Relaxed crystal structures

NaBiFeTaO6 (R3), relaxed in r2SCAN+U:
{"group": "R3", "cell": {"a": 5.538, "c": 13.776}, "sites": [["Bi", "3a", 0, 0, 0], ["Na", "3a", 0, 0, 0.4894], ["Fe", "3a", 0, 0, 0.228], ["Ta", "3a", 0, 0, 0.7224], ["O", "9b", 0.4289, 0.0087, 0.9664], ["O", "9b", 0.9885, 0.5629, 0.4596]]}

CaBiFeTiO6 (R3), relaxed in r2SCAN+U:
{"group": "R3", "cell": {"a": 5.495, "c": 13.659}, "sites": [["Bi", "3a", 0, 0, 0], ["Ca", "3a", 0, 0, 0.4936], ["Fe", "3a", 0, 0, 0.2294], ["Ti", "3a", 0, 0, 0.7252], ["O", "9b", 0.433, 0.0128, 0.9662], ["O", "9b", 0.9908, 0.5708, 0.4604]]}

LaBiFe2O6 (R3), relaxed in r2SCAN+U:
{"group": "R3", "cell": {"a": 5.589, "c": 13.644}, "sites": [["Bi", "3a", 0, 0, 0], ["La", "3a", 0, 0, 0.4813], ["Fe", "3a", 0, 0, 0.2275], ["Fe", "3a", 0, 0, 0.7211], ["O", "9b", 0.4311, 0.0052, 0.9665], ["O", "9b", 0.9815, 0.5603, 0.4601]]}

Bi2FeTa3O12 (Pc), relaxed in r2SCAN+U:
{"group": "Pn", "cell": {"a": 5.381, "b": 11.167, "c": 7.595, "beta": 90.12}, "sites": [["Bi", "2a", 0.54, 0.8057, 0.235], ["Bi", "2a", 0.4266, 0.7222, 0.7496], ["Fe", "2a", 0.0264, 0.8929, 0.9853], ["Ta", "2a", 0.9413, 0.6107, -0.0016], ["Ta", "2a", 0.0337, 0.8988, 0.4931], ["Ta", "2a", 0.9417, 0.6104, 0.4886], ["O", "2a", 0.2163, 0.7237, 0.0238], ["O", "2a", 0.7451, 0.7717, 0.9567], ["O", "2a", 0.212, 0.7255, 0.4562], ["O", "2a", 0.7563, 0.7748, 0.5298], ["O", "2a", 0.3655, 0.9595, 0.0542], ["O", "2a", 0.6188, 0.5332, 0.9349], ["O", "2a", 0.356, 0.9586, 0.4267], ["O", "2a", 0.6185, 0.534, 0.5476], ["O", "2a", 0.9205, 0.8939, 0.2444], ["O", "2a", 0.0318, 0.6074, 0.7421], ["O", "2a", 0.1531, 0.8705, 0.7395], ["O", "2a", 0.8294, 0.6282, 0.2421]]}

Bi2FeTa3O12 (Pc), relaxed in r2SCANh:
{"group": "Pn", "cell": {"a": 5.369, "b": 11.135, "c": 7.581, "beta": 90.13}, "sites": [["Bi", "2a", 0.54, 0.8062, 0.235], ["Bi", "2a", 0.4228, 0.7231, 0.7508], ["Fe", "2a", 0.0249, 0.8936, 0.9864], ["Ta", "2a", 0.9408, 0.6112, 0.9997], ["Ta", "2a", 0.0321, 0.8986, 0.4938], ["Ta", "2a", 0.9406, 0.6103, 0.4897], ["O", "2a", 0.2166, 0.7237, 0.0242], ["O", "2a", 0.7451, 0.7721, 0.959], ["O", "2a", 0.2109, 0.726, 0.4584], ["O", "2a", 0.7559, 0.7751, 0.5301], ["O", "2a", 0.3641, 0.9594, 0.0552], ["O", "2a", 0.6192, 0.5328, 0.9363], ["O", "2a", 0.3551, 0.9589, 0.4284], ["O", "2a", 0.6185, 0.5337, 0.5486], ["O", "2a", 0.9202, 0.8943, 0.2452], ["O", "2a", 0.0314, 0.6085, 0.7434], ["O", "2a", 0.1513, 0.8709, 0.7411], ["O", "2a", 0.8291, 0.6287, 0.2433]]}

NaBiFeNbO6 (R3), relaxed in r2SCAN+U:
{"group": "R3", "cell": {"a": 5.569, "c": 13.887}, "sites": [["Bi", "3a", 0, 0, 0], ["Na", "3a", 0, 0, 0.4849], ["Nb", "3a", 0, 0, 0.2234], ["Fe", "3a", 0, 0, 0.7195], ["O", "9b", 0.4395, 0.001, 0.9558], ["O", "9b", 0.9783, 0.5565, 0.4497]]}

Bi2FeNb3O12 (Pc), relaxed in r2SCAN+U:
{"group": "Pn", "cell": {"a": 5.367, "b": 11.223, "c": 7.573, "beta": 90.07}, "sites": [["Bi", "2a", 0.54, 0.8025, 0.235], ["Bi", "2a", 0.4359, 0.723, 0.7454], ["Fe", "2a", 0.0168, 0.8914, 0.9789], ["Nb", "2a", 0.9398, 0.6084, -0.0015], ["Nb", "2a", 0.0257, 0.9019, 0.4905], ["Nb", "2a", 0.9462, 0.6096, 0.4853], ["O", "2a", 0.2039, 0.7225, 0.0198], ["O", "2a", 0.7322, 0.7743, 0.9494], ["O", "2a", 0.2043, 0.7229, 0.447], ["O", "2a", 0.7441, 0.7763, 0.5253], ["O", "2a", 0.3542, 0.9602, 0.0484], ["O", "2a", 0.6055, 0.5351, 0.9275], ["O", "2a", 0.347, 0.9595, 0.4218], ["O", "2a", 0.6056, 0.5349, 0.5421], ["O", "2a", 0.9135, 0.8926, 0.2391], ["O", "2a", 0.0159, 0.6069, 0.7359], ["O", "2a", 0.1493, 0.8689, 0.734], ["O", "2a", 0.8109, 0.6295, 0.2367]]}

BiFeWO6 (Pna21), relaxed in r2SCAN+U:
{"group": "Pna2_1", "cell": {"a": 11.07, "b": 5.32, "c": 7.498}, "sites": [["Bi", "4a", 0.0371, 0.0599, 0], ["Fe", "4a", 0.1367, 0.5389, 0.256], ["W", "4a", 0.1477, 0.5494, 0.7487], ["O", "4a", 0.02, 0.2618, 0.2851], ["O", "4a", 0.0285, 0.2744, 0.7145], ["O", "4a", 0.121, 0.6621, 0.5059], ["O", "4a", 0.1425, 0.4473, 0.9922], ["O", "4a", 0.2127, 0.8582, 0.8099], ["O", "4a", 0.2179, 0.874, 0.1919]]}
